Relaxed structures from a DFT study of SiH4 adsorbed on Ru(0001) precovered with 11.8 O per nm²

They can include metastable forms and reference structures, such as a clean host or a free molecule. Learned potentials proposed many of the starting structures, and made any amorphous part.

A slab (H4O12Ru64Si), relaxed in rev-vdW-DF2 with the first 32 atoms held:
81
Lattice="10.8425 0 0 -5.4212 9.3898 0 0 0 25" pbc="T T F"
Ru 0 1.565 6
Ru 2.711 1.565 6
Ru 5.421 1.565 6
Ru 8.132 1.565 6
Ru -1.355 3.912 6
Ru 1.355 3.912 6
Ru 4.066 3.912 6
Ru 6.777 3.912 6
Ru -2.711 6.26 6
Ru 0 6.26 6
Ru 2.711 6.26 6
Ru 5.421 6.26 6
Ru -4.066 8.607 6
Ru -1.355 8.607 6
Ru 1.355 8.607 6
Ru 4.066 8.607 6
Ru 1.355 0.783 8.138
Ru 4.066 0.783 8.138
Ru 6.777 0.783 8.138
Ru 9.487 0.783 8.138
Ru 0 3.13 8.138
Ru 2.711 3.13 8.138
Ru 5.421 3.13 8.138
Ru 8.132 3.13 8.138
Ru -1.355 5.477 8.138
Ru 1.355 5.477 8.138
Ru 4.066 5.477 8.138
Ru 6.777 5.477 8.138
Ru -2.711 7.825 8.138
Ru 0 7.825 8.138
Ru 2.711 7.825 8.138
Ru 5.421 7.825 8.138
Ru -0.008 1.584 10.258
Ru 2.704 1.568 10.313
Ru 5.413 1.584 10.258
Ru 8.125 1.569 10.313
Ru -1.341 3.904 10.256
Ru 1.335 3.91 10.258
Ru 4.08 3.904 10.255
Ru 6.756 3.91 10.258
Ru -2.719 6.279 10.258
Ru -0.006 6.264 10.313
Ru 2.702 6.279 10.258
Ru 5.415 6.263 10.312
Ru -4.052 8.599 10.256
Ru -1.376 8.605 10.258
Ru 1.37 8.599 10.256
Ru 4.045 8.605 10.258
Ru 1.374 0.791 12.427
Ru 4.045 0.794 12.431
Ru 6.795 0.79 12.427
Ru 9.467 0.797 12.429
Ru 2.711 3.11 12.426
Ru 8.134 3.11 12.427
Ru -1.337 5.485 12.427
Ru 1.334 5.489 12.431
Ru 4.085 5.485 12.424
Ru 6.755 5.49 12.43
Ru 0.003 7.805 12.427
Ru 5.424 7.805 12.425
Ru -0.003 3.132 12.462
Ru 5.419 3.131 12.46
Ru -2.714 7.827 12.462
Ru 2.707 7.827 12.461
O 0.003 1.556 13.659
O 5.424 1.555 13.658
O -1.363 3.917 13.665
O 1.365 3.916 13.659
O 4.057 3.914 13.661
O 6.786 3.914 13.659
O -2.707 6.25 13.658
O 2.713 6.25 13.658
O -4.073 8.613 13.665
O -1.345 8.61 13.658
O 1.349 8.612 13.666
O 4.075 8.614 13.655
H 5.434 6.26 15.311
H 3.67 7.505 16.426
H 3.659 5.064 16.46
Si 4.517 6.281 16.491
H 5.336 6.296 17.735

A slab (H4O12Ru64Si), relaxed in rev-vdW-DF2 with the first 32 atoms held:
81
Lattice="10.8425 0 0 -5.4212 9.3898 0 0 0 25" pbc="T T F"
Ru 0 1.565 6
Ru 2.711 1.565 6
Ru 5.421 1.565 6
Ru 8.132 1.565 6
Ru -1.355 3.912 6
Ru 1.355 3.912 6
Ru 4.066 3.912 6
Ru 6.777 3.912 6
Ru -2.711 6.26 6
Ru 0 6.26 6
Ru 2.711 6.26 6
Ru 5.421 6.26 6
Ru -4.066 8.607 6
Ru -1.355 8.607 6
Ru 1.355 8.607 6
Ru 4.066 8.607 6
Ru 1.355 0.783 8.138
Ru 4.066 0.783 8.138
Ru 6.777 0.783 8.138
Ru 9.487 0.783 8.138
Ru 0 3.13 8.138
Ru 2.711 3.13 8.138
Ru 5.421 3.13 8.138
Ru 8.132 3.13 8.138
Ru -1.355 5.477 8.138
Ru 1.355 5.477 8.138
Ru 4.066 5.477 8.138
Ru 6.777 5.477 8.138
Ru -2.711 7.825 8.138
Ru 0 7.825 8.138
Ru 2.711 7.825 8.138
Ru 5.421 7.825 8.138
Ru -0.008 1.584 10.258
Ru 2.704 1.568 10.313
Ru 5.413 1.584 10.258
Ru 8.125 1.569 10.313
Ru -1.341 3.904 10.256
Ru 1.335 3.91 10.258
Ru 4.08 3.904 10.255
Ru 6.756 3.91 10.258
Ru -2.719 6.279 10.258
Ru -0.007 6.264 10.313
Ru 2.702 6.279 10.258
Ru 5.415 6.264 10.312
Ru -4.052 8.599 10.256
Ru -1.376 8.605 10.258
Ru 1.369 8.599 10.256
Ru 4.045 8.605 10.258
Ru 1.373 0.791 12.427
Ru 4.045 0.795 12.43
Ru 6.795 0.79 12.427
Ru 9.467 0.797 12.429
Ru 2.711 3.11 12.426
Ru 8.134 3.11 12.427
Ru -1.337 5.485 12.427
Ru 1.334 5.489 12.431
Ru 4.085 5.485 12.424
Ru 6.755 5.49 12.43
Ru 0.002 7.805 12.427
Ru 5.424 7.805 12.425
Ru -0.004 3.132 12.462
Ru 5.418 3.131 12.46
Ru -2.714 7.827 12.462
Ru 2.707 7.827 12.461
O 0.003 1.556 13.659
O 5.424 1.555 13.658
O -1.363 3.917 13.666
O 1.365 3.916 13.659
O 4.057 3.914 13.662
O 6.786 3.915 13.658
O -2.708 6.25 13.658
O 2.713 6.25 13.658
O -4.073 8.613 13.666
O -1.346 8.61 13.658
O 1.348 8.612 13.666
O 4.075 8.614 13.655
H 5.422 6.243 15.314
H 3.665 7.501 16.425
H 3.63 5.061 16.453
Si 4.5 6.269 16.49
H 5.313 6.274 17.738

A slab (H4O12Ru64Si), relaxed in rev-vdW-DF2 with the first 32 atoms held:
81
Lattice="10.8425 0 0 -5.4212 9.3898 0 0 0 25" pbc="T T F"
Ru 0 1.565 6
Ru 2.711 1.565 6
Ru 5.421 1.565 6
Ru 8.132 1.565 6
Ru -1.355 3.912 6
Ru 1.355 3.912 6
Ru 4.066 3.912 6
Ru 6.777 3.912 6
Ru -2.711 6.26 6
Ru 0 6.26 6
Ru 2.711 6.26 6
Ru 5.421 6.26 6
Ru -4.066 8.607 6
Ru -1.355 8.607 6
Ru 1.355 8.607 6
Ru 4.066 8.607 6
Ru 1.355 0.783 8.138
Ru 4.066 0.783 8.138
Ru 6.777 0.783 8.138
Ru 9.487 0.783 8.138
Ru 0 3.13 8.138
Ru 2.711 3.13 8.138
Ru 5.421 3.13 8.138
Ru 8.132 3.13 8.138
Ru -1.355 5.477 8.138
Ru 1.355 5.477 8.138
Ru 4.066 5.477 8.138
Ru 6.777 5.477 8.138
Ru -2.711 7.825 8.138
Ru 0 7.825 8.138
Ru 2.711 7.825 8.138
Ru 5.421 7.825 8.138
Ru -0.008 1.584 10.258
Ru 2.704 1.568 10.312
Ru 5.413 1.584 10.258
Ru 8.125 1.569 10.313
Ru -1.341 3.904 10.256
Ru 1.335 3.91 10.258
Ru 4.08 3.904 10.255
Ru 6.756 3.91 10.258
Ru -2.719 6.279 10.258
Ru -0.006 6.263 10.313
Ru 2.702 6.279 10.258
Ru 5.415 6.264 10.313
Ru -4.052 8.599 10.256
Ru -1.376 8.605 10.258
Ru 1.369 8.599 10.256
Ru 4.045 8.605 10.258
Ru 1.374 0.79 12.425
Ru 4.044 0.795 12.43
Ru 6.795 0.791 12.427
Ru 9.465 0.793 12.429
Ru 2.713 3.11 12.424
Ru 8.134 3.11 12.427
Ru -1.337 5.485 12.427
Ru 1.334 5.49 12.431
Ru 4.084 5.487 12.426
Ru 6.756 5.489 12.43
Ru 0.002 7.805 12.427
Ru 5.423 7.805 12.427
Ru -0.004 3.132 12.461
Ru 5.419 3.132 12.46
Ru -2.714 7.827 12.462
Ru 2.707 7.827 12.462
O -0.001 1.554 13.655
O 5.424 1.556 13.658
O -1.363 3.916 13.666
O 1.365 3.915 13.658
O 4.06 3.919 13.661
O 6.786 3.915 13.658
O -2.708 6.25 13.658
O 2.713 6.25 13.659
O -4.074 8.611 13.665
O -1.345 8.61 13.658
O 1.347 8.612 13.665
O 4.075 8.61 13.659
H 2.711 1.575 15.319
H 0.75 2.493 16.422
Si 2.232 2.369 16.492
H 2.86 3.719 16.452
H 2.624 1.662 17.743

A slab (H4O12Ru64Si), relaxed in rev-vdW-DF2 with the first 32 atoms held:
81
Lattice="10.8425 0 0 -5.4212 9.3898 0 0 0 25" pbc="T T F"
Ru 0 1.565 6
Ru 2.711 1.565 6
Ru 5.421 1.565 6
Ru 8.132 1.565 6
Ru -1.355 3.912 6
Ru 1.355 3.912 6
Ru 4.066 3.912 6
Ru 6.777 3.912 6
Ru -2.711 6.26 6
Ru 0 6.26 6
Ru 2.711 6.26 6
Ru 5.421 6.26 6
Ru -4.066 8.607 6
Ru -1.355 8.607 6
Ru 1.355 8.607 6
Ru 4.066 8.607 6
Ru 1.355 0.783 8.138
Ru 4.066 0.783 8.138
Ru 6.777 0.783 8.138
Ru 9.487 0.783 8.138
Ru 0 3.13 8.138
Ru 2.711 3.13 8.138
Ru 5.421 3.13 8.138
Ru 8.132 3.13 8.138
Ru -1.355 5.477 8.138
Ru 1.355 5.477 8.138
Ru 4.066 5.477 8.138
Ru 6.777 5.477 8.138
Ru -2.711 7.825 8.138
Ru 0 7.825 8.138
Ru 2.711 7.825 8.138
Ru 5.421 7.825 8.138
Ru -0.008 1.584 10.258
Ru 2.704 1.569 10.313
Ru 5.413 1.584 10.258
Ru 8.125 1.569 10.313
Ru -1.341 3.904 10.256
Ru 1.335 3.91 10.258
Ru 4.08 3.904 10.256
Ru 6.756 3.91 10.258
Ru -2.719 6.279 10.258
Ru -0.006 6.264 10.313
Ru 2.703 6.279 10.258
Ru 5.415 6.263 10.312
Ru -4.051 8.599 10.256
Ru -1.376 8.605 10.258
Ru 1.369 8.599 10.255
Ru 4.045 8.605 10.258
Ru 1.374 0.791 12.427
Ru 4.045 0.794 12.431
Ru 6.795 0.79 12.427
Ru 9.467 0.796 12.43
Ru 2.713 3.11 12.427
Ru 8.134 3.11 12.427
Ru -1.335 5.484 12.425
Ru 1.335 5.489 12.431
Ru 4.085 5.486 12.427
Ru 6.755 5.489 12.429
Ru 0.002 7.805 12.427
Ru 5.423 7.805 12.423
Ru -0.004 3.132 12.462
Ru 5.418 3.132 12.462
Ru -2.714 7.827 12.461
Ru 2.706 7.826 12.46
O 0.003 1.555 13.659
O 5.424 1.555 13.658
O -1.363 3.916 13.666
O 1.365 3.915 13.659
O 4.058 3.916 13.665
O 6.787 3.914 13.658
O -2.705 6.248 13.655
O 2.712 6.251 13.659
O -4.074 8.612 13.665
O -1.346 8.61 13.659
O 1.348 8.611 13.665
O 4.074 8.612 13.654
H 5.427 6.272 15.316
H -3.453 7.189 16.418
H 5.281 8.419 16.445
Si 5.907 7.068 16.488
H 5.513 6.363 17.739
